Relaxed structures from a DFT study of a Si dangling bond (backed by three Si, a centre of the Pb family) near the interface of SiO2 on Si(111)

They can include metastable forms and reference structures, such as a clean host or a free molecule. Learned potentials proposed many of the starting structures, and made any amorphous part.

A periodic cell (H5O85Si182, charge -1), relaxed in r2SCAN:
272
Lattice="11.5491 0 0 0 13.3358 0 -0.2515 0.7446 30.4363" pbc="T T T"
Si 1.856 10.272 0.315
Si 9.543 3.624 0.568
Si 7.612 0.199 0.659
Si 11.469 0.257 0.699
Si 1.949 3.456 0.746
Si 0.035 6.941 0.739
Si 3.737 6.971 0.748
Si 9.615 10.244 0.676
Si 5.585 10.323 0.698
Si 3.743 0.361 0.782
Si 5.66 3.601 0.825
Si 7.609 6.854 0.851
Si 7.592 9.173 1.344
Si 7.64 2.466 1.392
Si 11.459 2.491 1.437
Si 0.05 9.203 1.428
Si 1.849 12.397 1.378
Si 1.889 5.726 1.482
Si 9.616 5.818 1.474
Si 3.642 9.221 1.454
Si 5.663 12.522 1.497
Si 9.548 12.466 1.468
Si 5.64 5.827 1.575
Si 3.808 2.481 1.746
Si 7.618 9.153 3.745
Si 7.643 2.473 3.784
Si 11.474 2.492 3.815
Si 1.87 5.781 3.845
Si 9.585 5.807 3.831
Si 11.48 9.144 3.785
Si 3.773 9.154 3.807
Si 1.848 12.495 3.76
Si 9.553 12.475 3.823
Si 5.683 5.826 3.907
Si 5.685 12.495 3.851
Si 3.785 2.486 4.037
Si 1.823 1.348 4.648
Si 9.554 1.365 4.601
Si 7.64 4.7 4.592
Si 11.487 4.696 4.64
Si 1.851 8.03 4.589
Si 9.546 8.049 4.579
Si 5.7 8.068 4.615
Si 3.749 11.376 4.611
Si 7.619 11.362 4.59
Si 11.488 11.366 4.588
Si 5.738 1.364 4.666
Si 3.775 4.72 4.718
Si 1.856 8.029 6.947
Si 11.476 11.369 6.949
Si 1.833 1.36 7.006
Si 5.728 1.362 7.011
Si 9.554 1.368 6.966
Si 3.78 4.713 7.046
Si 7.641 4.707 6.954
Si 11.486 4.703 6.989
Si 9.546 8.039 6.954
Si 5.714 8.052 6.974
Si 3.769 11.376 6.974
Si 7.631 11.36 6.956
Si 1.839 10.248 7.744
Si 7.643 0.238 7.768
Si 11.457 0.241 7.78
Si 3.778 0.26 7.779
Si 1.848 3.587 7.787
Si 5.726 3.595 7.763
Si 9.553 3.592 7.75
Si 3.782 6.945 7.77
Si 7.627 6.929 7.766
Si 11.479 6.935 7.75
Si 5.701 10.271 7.764
Si 9.556 10.259 7.757
Si 3.782 0.261 10.148
Si 1.855 3.592 10.134
Si 5.735 3.594 10.108
Si 9.557 3.598 10.101
Si -0.057 6.933 10.113
Si 3.786 6.932 10.118
Si 7.629 6.93 10.134
Si 1.835 10.241 10.101
Si 5.708 10.268 10.124
Si 9.56 10.263 10.127
Si 7.636 13.575 10.121
Si 11.455 13.578 10.141
Si -0.085 2.479 10.891
Si 3.803 2.511 10.892
Si 7.651 2.463 10.89
Si 1.866 5.816 10.915
Si 5.696 5.805 10.915
Si 9.568 5.826 10.887
Si -0.084 9.139 10.945
Si 3.77 9.155 10.882
Si 7.636 9.161 10.918
Si 1.841 12.456 10.886
Si 5.711 12.481 10.936
Si 9.531 12.473 10.964
Si -0.077 2.482 13.235
Si 3.821 2.538 13.24
Si 7.668 2.459 13.24
Si 9.587 5.829 13.236
Si 3.767 9.152 13.224
Si 1.835 12.441 13.233
Si 1.882 5.814 13.279
Si 5.692 5.794 13.276
Si -0.094 9.129 13.326
Si 7.643 9.165 13.284
Si 5.712 12.483 13.304
Si 9.508 12.482 13.341
Si 1.89 1.366 13.853
Si 7.669 4.693 13.945
Si 5.72 1.4 14.028
Si -0.051 4.699 14.033
Si 5.699 8.042 13.96
Si 3.771 11.355 14.034
Si 9.576 1.383 14.126
Si 1.87 8.032 14.062
Si 9.515 8.01 14.139
Si -0.115 11.368 14.077
Si 3.773 4.724 14.191
Si 7.593 11.351 14.2
Si 1.931 1.343 16.138
Si 7.699 4.658 16.261
Si 5.695 8.04 16.278
Si 5.719 1.411 16.372
Si -0.017 4.711 16.383
Si 1.885 8.036 16.418
Si 3.742 11.342 16.382
Si 11.378 11.36 16.437
Si 9.608 1.405 16.522
Si 9.479 7.945 16.537
Si 3.776 4.73 16.642
Si 7.551 11.33 16.628
Si 3.802 13.583 17.044
Si 1.77 10.274 17.11
Si 0.071 13.619 17.081
Si 1.816 3.45 17.165
Si 5.805 3.639 17.169
Si 7.45 6.789 17.173
Si -0.037 6.927 17.183
Si 7.61 13.644 17.186
Si 9.62 3.676 17.254
Si 3.854 7.048 17.323
Si 5.557 10.153 17.293
Si 9.495 10.161 17.325
H 3.757 13.618 18.524
O 1.524 2.996 18.745
O 6.915 6.468 18.729
O 1.656 10.312 18.745
O 0.544 13.787 18.664
O 7.421 0.54 18.812
O 6.15 3.869 18.779
O 9.736 3.908 18.896
O 4.135 7.437 18.931
O 5.239 9.849 18.909
O 9.565 9.943 18.975
Si 0.161 6.829 19.514
Si 1.195 1.634 19.564
Si 6.563 5.169 19.666
H 1.198 5.845 19.903
Si 4.535 8.723 19.874
O 10.242 6.287 20.049
O 0.594 8.293 20.127
O 7.975 11.671 20.081
Si 9.525 4.829 20.226
Si 1.612 9.566 20.169
Si 8.029 13.279 20.169
O 2.537 1.093 20.282
Si 8.905 10.384 20.384
O 9.544 13.786 20.357
O 7.931 4.901 20.485
O 3.137 9.187 20.546
O 0.123 1.919 20.733
O 5.306 5.372 20.679
O 7.989 9.241 21.061
O 5.533 8.487 21.151
O 1.112 10.655 21.242
O 10.045 10.747 21.448
O 7.204 13.787 21.425
Si 10.637 0.904 21.451
O 4.772 1.403 21.546
O 10.158 4.178 21.543
Si 3.174 1.47 21.711
Si -0.12 11.305 22.042
O -0.142 12.918 21.959
O 2.719 2.968 22.142
Si 6.712 9.168 22.058
Si 5.184 5.519 22.288
Si 6.031 0.885 22.405
O 1.372 6.829 22.605
O 6.311 10.644 22.592
O 10.002 1.792 22.655
O 6.631 6.111 22.677
O 3.929 6.451 22.754
Si 10.434 3.352 22.89
O 2.658 13.779 22.86
H 0.609 7.264 22.99
O 5.112 4.114 23.086
O 0.427 3.408 23.273
O 5.565 12.992 23.311
O 6.609 2.022 23.378
Si 1.995 3.389 23.539
O 7.096 8.419 23.463
Si 2.547 6.352 23.621
O 0 10.848 23.57
Si 6.04 11.574 23.886
Si 7.016 6.901 24.019
O 9.692 4.029 24.138
O 2.446 4.816 24.078
Si 5.991 3.281 24.155
Si 2.282 0.707 24.427
O 8.419 6.342 24.632
O 2.37 2.299 24.671
O 0.759 13.609 24.687
O 7.22 4.075 24.805
O 4.819 11.042 24.79
O 7.341 11.759 24.844
H 9.871 13.083 24.868
O 2.379 7.16 25.02
Si 0.719 10.587 24.985
O 2.3 10.882 24.951
Si 8.639 4.778 25.078
O 5.785 6.618 25.055
O 0.58 9.023 25.302
O 5.029 2.842 25.372
O 3.321 13.243 25.368
Si 3.554 11.654 25.595
Si 11.11 13.069 25.642
Si 1.472 7.943 26.11
O 0.017 11.559 26.065
Si 7.54 11.971 26.447
O 9.083 4.672 26.625
Si 5.723 6.273 26.647
O 7.504 13.537 26.838
Si 5.082 3.249 26.94
O 8.945 11.297 26.889
O 10.932 13.987 26.943
O 5.789 4.708 27.033
O 0.344 7.127 26.962
O 7.038 7.029 27.157
O 2.473 8.604 27.194
O 6.363 11.224 27.226
O 3.775 11.432 27.179
O 4.354 6.81 27.273
O 3.62 3.314 27.592
O 5.91 2.125 27.736
O 8.475 2.42 27.78
O 10.927 3.165 27.798
O 10.628 9.368 27.789
O 1.555 1.774 27.914
Si 9.412 3.717 27.898
Si 7.302 1.349 27.963
Si -0.044 1.668 28.05
Si 3.752 8.086 28.047
Si 5.03 10.829 28.017
O 9.467 7.048 28.09
Si 10.908 7.784 28.084
O 4.892 9.223 28.069
Si 9.312 10.275 28.093
O 8.068 9.238 28.244
Si 7.97 7.627 28.299
Si 2.678 2.627 28.704
O 9.207 4.432 29.338
O 7.332 0.734 29.45
O 11.066 1.096 29.489
O 0.014 7.595 29.536
O 3.364 7.649 29.535
O 9.454 11.114 29.457
O 5.138 11.383 29.515
O 3.507 1.571 29.617
O 1.974 3.808 29.583
O 7.273 7.217 29.679
H 5.25 4.358 29.778

A periodic cell (H5O85Si182, net moment 1 μB), relaxed in r2SCAN:
272
Lattice="11.5491 0 0 0 13.3358 0 -0.2515 0.7446 30.4363" pbc="T T T"
Si 7.608 0.203 0.638
Si 9.536 3.626 0.553
Si 11.43 0.286 0.679
Si 1.951 3.452 0.729
Si 0.027 6.896 0.723
Si 3.747 6.929 0.728
Si 5.607 10.338 0.679
Si 9.581 10.265 0.658
Si 3.78 0.391 0.766
Si 5.667 3.601 0.807
Si 7.611 6.853 0.837
Si 1.848 10.28 0.789
Si 7.587 9.168 1.34
Si 7.64 2.464 1.384
Si 11.453 2.509 1.43
Si 1.844 12.53 1.418
Si 1.891 5.716 1.481
Si 9.604 5.808 1.477
Si 11.482 9.135 1.471
Si 3.755 9.151 1.504
Si 5.67 12.526 1.496
Si 9.537 12.474 1.469
Si 5.654 5.818 1.573
Si 3.814 2.5 1.742
Si 7.615 9.158 3.745
Si 7.642 2.471 3.777
Si 11.469 2.494 3.811
Si 1.87 5.773 3.844
Si 9.582 5.803 3.833
Si 11.47 9.138 3.83
Si 1.845 12.504 3.802
Si 9.545 12.48 3.824
Si 5.683 5.821 3.906
Si 3.777 9.149 3.857
Si 5.689 12.499 3.851
Si 3.789 2.487 4.033
Si 9.552 1.369 4.604
Si 7.638 4.696 4.594
Si 11.485 4.695 4.643
Si 1.847 8.017 4.599
Si 9.528 8.04 4.594
Si 5.713 8.056 4.631
Si 3.757 11.382 4.62
Si 7.617 11.363 4.596
Si 11.476 11.371 4.596
Si 1.821 1.367 4.659
Si 5.74 1.367 4.669
Si 3.776 4.719 4.722
Si 1.833 1.361 7.017
Si 5.728 1.362 7.014
Si 9.553 1.368 6.968
Si 3.781 4.712 7.05
Si 7.64 4.705 6.957
Si 11.485 4.702 6.993
Si 1.854 8.027 6.958
Si 9.543 8.039 6.967
Si 5.715 8.051 6.988
Si 3.769 11.377 6.984
Si 7.63 11.361 6.961
Si 11.473 11.371 6.959
Si 1.838 10.248 7.747
Si 7.642 0.239 7.772
Si 11.455 0.244 7.785
Si 3.778 0.262 7.785
Si 1.847 3.589 7.793
Si 5.725 3.594 7.767
Si 9.552 3.592 7.754
Si 3.781 6.942 7.776
Si 7.626 6.924 7.775
Si 11.476 6.932 7.756
Si 5.701 10.272 7.77
Si 9.553 10.26 7.763
Si 1.854 3.592 10.14
Si 5.735 3.594 10.112
Si 9.556 3.598 10.104
Si -0.057 6.933 10.119
Si 3.785 6.931 10.124
Si 7.628 6.929 10.142
Si 1.835 10.241 10.104
Si 5.707 10.269 10.13
Si 9.559 10.264 10.133
Si 7.636 13.575 10.125
Si 11.454 13.578 10.146
Si 3.782 0.262 10.153
Si -0.086 2.479 10.894
Si 3.803 2.511 10.895
Si 7.65 2.462 10.893
Si 1.866 5.815 10.919
Si 5.695 5.804 10.918
Si 9.568 5.824 10.889
Si -0.084 9.139 10.948
Si 3.769 9.155 10.884
Si 7.635 9.161 10.922
Si 1.841 12.457 10.888
Si 5.71 12.481 10.94
Si 9.53 12.474 10.969
Si -0.078 2.481 13.238
Si 3.821 2.538 13.243
Si 7.668 2.458 13.242
Si 9.588 5.828 13.237
Si 3.767 9.152 13.226
Si 1.835 12.44 13.235
Si 1.882 5.814 13.283
Si 5.692 5.793 13.279
Si -0.094 9.13 13.328
Si 7.643 9.166 13.286
Si 5.712 12.482 13.308
Si 9.507 12.482 13.345
Si 1.89 1.366 13.854
Si 7.669 4.692 13.943
Si 5.72 1.399 14.029
Si -0.051 4.699 14.033
Si 5.699 8.042 13.959
Si 3.77 11.356 14.035
Si 9.576 1.383 14.128
Si 1.87 8.033 14.063
Si 9.515 8.009 14.136
Si -0.115 11.368 14.078
Si 3.773 4.724 14.193
Si 7.593 11.351 14.204
Si 1.931 1.344 16.138
Si 7.699 4.657 16.258
Si 5.695 8.041 16.277
Si 5.718 1.41 16.372
Si -0.016 4.712 16.382
Si 1.886 8.037 16.419
Si 3.742 11.342 16.384
Si 11.379 11.361 16.438
Si 9.608 1.406 16.523
Si 9.48 7.944 16.533
Si 3.776 4.731 16.642
Si 7.553 11.331 16.631
Si 3.801 13.583 17.044
Si 1.77 10.274 17.112
Si 0.07 13.62 17.081
Si 1.816 3.451 17.163
Si 5.806 3.639 17.166
Si 7.452 6.789 17.167
Si -0.037 6.928 17.18
Si 7.609 13.646 17.187
Si 9.621 3.677 17.251
Si 3.855 7.048 17.321
Si 5.558 10.154 17.292
Si 9.497 10.158 17.321
H 3.755 13.617 18.524
O 1.523 2.999 18.742
O 6.92 6.469 18.722
O 1.654 10.314 18.746
O 0.544 13.79 18.663
O 7.42 0.546 18.812
O 6.155 3.869 18.774
O 9.738 3.909 18.892
O 4.136 7.438 18.927
O 5.24 9.849 18.906
O 9.57 9.93 18.969
Si 0.164 6.829 19.511
Si 1.196 1.637 19.562
Si 6.568 5.17 19.659
H 1.202 5.843 19.893
Si 4.535 8.723 19.871
O 10.245 6.288 20.047
O 0.596 8.291 20.126
O 7.985 11.669 20.057
Si 9.527 4.83 20.223
Si 1.613 9.565 20.169
Si 8.032 13.276 20.164
O 2.54 1.099 20.278
Si 8.908 10.381 20.375
O 9.542 13.794 20.359
O 7.933 4.902 20.482
O 3.139 9.187 20.544
O 0.126 1.922 20.733
O 5.308 5.376 20.668
O 5.533 8.486 21.147
O 7.988 9.246 21.058
O 1.114 10.652 21.245
Si 10.639 0.906 21.45
O 10.046 10.747 21.441
O 7.2 13.758 21.427
O 4.776 1.399 21.542
O 10.159 4.179 21.54
Si 3.178 1.471 21.706
Si -0.121 11.305 22.035
O -0.14 12.918 21.955
O 2.727 2.968 22.145
Si 6.71 9.172 22.052
Si 5.187 5.523 22.276
Si 6.034 0.881 22.4
O 1.376 6.808 22.591
O 6.303 10.648 22.585
O 10.012 1.794 22.66
O 6.634 6.114 22.668
O 3.932 6.452 22.747
Si 10.442 3.355 22.886
O 2.663 13.779 22.857
H 0.584 7.198 22.966
O 5.118 4.117 23.074
O 0.434 3.424 23.272
O 5.563 13.001 23.326
O 6.622 2.025 23.361
Si 2.002 3.392 23.539
O 7.093 8.426 23.46
Si 2.552 6.347 23.611
O -0.01 10.854 23.569
Si 6.036 11.575 23.881
Si 7.017 6.907 24.008
Si 5.999 3.281 24.136
O 9.7 4.034 24.135
O 2.461 4.814 24.088
Si 2.28 0.708 24.418
O 8.418 6.347 24.628
O 2.368 2.298 24.673
O 0.755 13.612 24.675
O 7.222 4.076 24.798
O 4.822 11.041 24.797
O 7.339 11.75 24.842
O 2.298 10.873 24.941
H 9.865 13.074 24.859
O 5.785 6.62 25.047
O 2.379 7.168 25.006
Si 0.714 10.589 24.975
Si 8.64 4.782 25.065
O 0.569 9.028 25.308
O 5.036 2.836 25.353
O 3.309 13.24 25.369
Si 3.547 11.652 25.583
Si 11.108 13.069 25.625
Si 1.472 7.945 26.094
O 0.023 11.565 26.064
Si 7.544 11.977 26.436
O 9.079 4.675 26.617
Si 5.726 6.264 26.632
O 7.523 13.546 26.823
Si 5.085 3.243 26.918
O 8.946 11.296 26.883
O 10.926 13.992 26.928
O 5.792 4.701 27.024
O 0.35 7.126 26.956
O 7.036 7.024 27.152
O 2.474 8.603 27.187
O 6.369 11.252 27.245
O 3.762 11.424 27.174
O 4.356 6.796 27.27
O 3.622 3.31 27.572
O 5.908 2.119 27.724
O 8.475 2.425 27.798
O 10.927 3.171 27.798
O 10.636 9.372 27.796
Si 7.303 1.35 27.948
O 1.551 1.767 27.913
Si 9.41 3.725 27.888
Si -0.05 1.671 28.03
Si 3.761 8.083 28.022
O 4.904 9.218 28.04
Si 5.027 10.826 27.996
O 9.469 7.05 28.085
Si 10.911 7.782 28.07
Si 9.312 10.274 28.08
O 8.07 9.238 28.242
Si 7.97 7.626 28.287
Si 2.68 2.629 28.682
O 9.211 4.447 29.329
O 7.323 0.723 29.436
O 9.464 11.115 29.448
O 11.061 1.087 29.473
O 0.018 7.599 29.527
O 3.367 7.675 29.523
O 5.088 11.364 29.509
O 3.513 1.574 29.602
O 1.981 3.809 29.569
O 7.275 7.217 29.671
H 5.25 4.365 29.762

A periodic cell (H5O85Si182, charge +1), relaxed in r2SCAN:
272
Lattice="11.5491 0 0 0 13.3358 0 -0.2515 0.7446 30.4363" pbc="T T T"
Si 9.536 3.631 0.536
Si 7.607 0.213 0.62
Si 9.56 10.285 0.646
Si 11.401 0.297 0.666
Si 1.952 3.442 0.714
Si 0.031 6.871 0.713
Si 3.742 6.908 0.717
Si 5.614 10.357 0.667
Si 3.808 0.404 0.758
Si 5.67 3.603 0.788
Si 7.611 6.852 0.822
Si 1.84 10.29 1.163
Si 7.581 9.164 1.33
Si 7.641 2.471 1.374
Si 11.45 2.517 1.423
Si 1.841 12.588 1.423
Si 1.892 5.703 1.48
Si 9.6 5.808 1.473
Si 3.799 9.125 1.53
Si 11.43 9.107 1.484
Si 5.681 12.531 1.5
Si 9.525 12.481 1.471
Si 5.658 5.816 1.567
Si 3.819 2.51 1.736
Si 7.615 9.162 3.737
Si 7.643 2.471 3.768
Si 11.465 2.494 3.803
Si 1.871 5.763 3.843
Si 9.583 5.797 3.828
Si 1.845 12.49 3.838
Si 9.538 12.485 3.825
Si 5.683 5.812 3.899
Si 3.774 9.15 3.904
Si 11.48 9.142 3.87
Si 5.694 12.504 3.853
Si 3.795 2.487 4.027
Si 9.55 1.373 4.606
Si 7.639 4.692 4.593
Si 11.484 4.692 4.645
Si 1.849 8.001 4.617
Si 5.726 8.045 4.631
Si 9.519 8.032 4.589
Si 3.769 11.387 4.639
Si 7.616 11.361 4.602
Si 11.462 11.377 4.614
Si 1.823 1.378 4.653
Si 5.744 1.37 4.671
Si 3.777 4.716 4.726
Si 1.834 1.354 7.016
Si 5.731 1.362 7.016
Si 9.552 1.369 6.97
Si 7.641 4.702 6.956
Si 11.485 4.698 6.994
Si 1.855 8.023 6.975
Si 9.549 8.041 6.968
Si 5.713 8.052 6.991
Si 3.772 11.378 7.003
Si 7.63 11.361 6.966
Si 11.472 11.372 6.977
Si 3.783 4.708 7.052
Si 7.643 0.239 7.775
Si 11.454 0.247 7.791
Si 3.782 0.265 7.791
Si 1.848 3.587 7.79
Si 5.728 3.593 7.77
Si 9.552 3.591 7.756
Si 3.785 6.937 7.781
Si 7.628 6.922 7.769
Si 11.475 6.927 7.761
Si 1.839 10.247 7.753
Si 5.705 10.269 7.777
Si 9.551 10.258 7.771
Si 1.855 3.587 10.139
Si 5.737 3.592 10.115
Si 9.556 3.596 10.106
Si -0.057 6.931 10.123
Si 3.787 6.929 10.129
Si 7.63 6.931 10.14
Si 1.835 10.241 10.111
Si 5.709 10.267 10.136
Si 9.559 10.263 10.14
Si 7.637 13.574 10.128
Si 3.783 0.262 10.159
Si 11.455 13.579 10.151
Si -0.086 2.478 10.897
Si 3.804 2.512 10.898
Si 7.651 2.461 10.895
Si 1.867 5.812 10.918
Si 5.698 5.803 10.918
Si 9.568 5.822 10.89
Si 3.771 9.153 10.887
Si 7.636 9.16 10.926
Si 1.842 12.457 10.891
Si 5.712 12.481 10.942
Si -0.084 9.138 10.951
Si 9.531 12.473 10.972
Si -0.077 2.481 13.241
Si 3.821 2.538 13.246
Si 7.669 2.457 13.244
Si 9.587 5.828 13.238
Si 3.767 9.151 13.229
Si 1.835 12.44 13.238
Si 1.883 5.812 13.282
Si 5.694 5.793 13.28
Si -0.093 9.129 13.331
Si 7.644 9.165 13.29
Si 5.712 12.481 13.311
Si 9.508 12.481 13.348
Si 1.89 1.366 13.853
Si 7.669 4.691 13.943
Si 5.721 1.398 14.029
Si -0.05 4.699 14.032
Si 5.699 8.041 13.96
Si 3.771 11.355 14.036
Si 9.576 1.382 14.13
Si 1.871 8.031 14.062
Si 9.516 8.008 14.137
Si -0.115 11.367 14.079
Si 3.774 4.724 14.193
Si 7.594 11.351 14.206
Si 1.931 1.343 16.138
Si 7.699 4.656 16.256
Si 5.695 8.041 16.277
Si 5.717 1.409 16.372
Si -0.016 4.713 16.381
Si 1.885 8.035 16.418
Si 3.742 11.342 16.384
Si 11.378 11.36 16.438
Si 9.608 1.406 16.524
Si 9.481 7.941 16.531
Si 3.776 4.73 16.642
Si 7.553 11.33 16.634
Si 3.801 13.582 17.043
Si 1.769 10.274 17.11
Si 0.07 13.619 17.08
Si 1.815 3.451 17.161
Si 5.806 3.638 17.164
Si 9.621 3.677 17.25
Si 7.452 6.788 17.165
Si -0.037 6.928 17.179
Si 7.608 13.646 17.187
Si 3.854 7.048 17.32
Si 5.558 10.154 17.291
Si 9.497 10.155 17.319
H 3.755 13.618 18.523
O 1.52 2.999 18.738
O 6.921 6.468 18.718
O 1.653 10.312 18.742
O 0.544 13.79 18.661
O 7.418 0.549 18.811
O 6.157 3.868 18.769
O 9.737 3.911 18.888
O 4.135 7.438 18.923
O 5.239 9.848 18.903
O 9.57 9.92 18.965
Si 0.163 6.83 19.512
Si 1.194 1.638 19.56
Si 6.569 5.169 19.656
H 1.2 5.843 19.892
Si 4.533 8.723 19.869
O 10.243 6.29 20.043
O 7.989 11.666 20.04
O 0.594 8.293 20.124
Si 9.526 4.832 20.22
Si 1.612 9.566 20.167
Si 8.03 13.272 20.159
O 2.54 1.101 20.274
Si 8.908 10.378 20.368
O 9.538 13.795 20.357
O 7.933 4.902 20.48
O 3.137 9.187 20.541
O 0.124 1.923 20.73
O 5.308 5.376 20.663
O 5.531 8.486 21.145
O 7.986 9.248 21.056
O 1.115 10.653 21.243
Si 10.637 0.907 21.446
O 10.045 10.748 21.433
O 7.196 13.738 21.426
O 4.777 1.396 21.541
O 10.162 4.18 21.535
Si 3.178 1.472 21.702
Si 6.707 9.174 22.047
Si -0.123 11.307 22.027
O -0.142 12.92 21.953
O 2.729 2.969 22.143
Si 5.186 5.522 22.269
Si 6.034 0.877 22.397
O 1.377 6.809 22.586
O 6.298 10.65 22.583
O 10.012 1.795 22.658
O 6.633 6.113 22.665
O 3.933 6.452 22.741
Si 10.444 3.356 22.88
O 2.661 13.781 22.854
H 0.576 7.187 22.957
O 5.117 4.117 23.069
O 0.435 3.425 23.271
O 5.562 13.005 23.336
O 6.629 2.025 23.35
Si 2.003 3.394 23.536
O 7.088 8.429 23.458
Si 2.553 6.347 23.603
O -0.016 10.855 23.564
Si 6.032 11.575 23.877
Si 7.013 6.909 24.002
Si 6.003 3.279 24.124
O 9.7 4.036 24.129
O 2.461 4.817 24.087
Si 2.278 0.713 24.412
O 8.413 6.349 24.627
O 2.367 2.301 24.672
O 0.752 13.617 24.673
O 7.22 4.075 24.798
O 4.822 11.041 24.803
O 7.335 11.742 24.844
H 9.859 13.072 24.85
O 2.295 10.872 24.936
O 5.781 6.623 25.043
O 2.386 7.171 25.001
Si 0.711 10.59 24.966
Si 8.638 4.783 25.053
O 5.042 2.828 25.344
O 0.566 9.029 25.309
O 3.303 13.242 25.368
Si 3.541 11.655 25.574
Si 11.104 13.068 25.613
Si 1.478 7.947 26.083
O 0.021 11.566 26.059
Si 7.544 11.985 26.431
O 9.079 4.674 26.61
Si 5.727 6.261 26.624
O 7.535 13.556 26.811
Si 5.088 3.24 26.904
O 8.944 11.302 26.884
O 10.916 13.987 26.923
O 5.789 4.699 27.021
O 0.36 7.128 26.957
O 7.039 7.021 27.146
O 2.478 8.607 27.181
O 3.753 11.425 27.169
O 4.363 6.792 27.28
O 6.373 11.28 27.27
O 3.624 3.302 27.563
O 5.909 2.121 27.723
O 8.477 2.429 27.817
O 10.928 3.17 27.8
O 10.64 9.376 27.793
Si 7.304 1.353 27.938
O 1.548 1.756 27.91
Si 9.413 3.729 27.877
Si -0.054 1.667 28.016
Si 3.769 8.09 28.008
O 4.914 9.223 28.026
Si 5.021 10.833 27.984
O 9.475 7.053 28.083
Si 10.915 7.785 28.058
Si 9.313 10.274 28.07
O 8.073 9.238 28.245
Si 7.973 7.624 28.275
Si 2.679 2.623 28.665
O 9.219 4.46 29.319
O 9.478 11.112 29.445
O 7.317 14.048 29.426
O 11.064 1.078 29.465
O 0.021 7.615 29.524
O 3.369 7.709 29.52
O 5.045 11.356 29.509
O 3.506 1.566 29.596
O 1.983 3.803 29.559
H 5.248 4.369 29.744
O 7.278 7.213 29.661
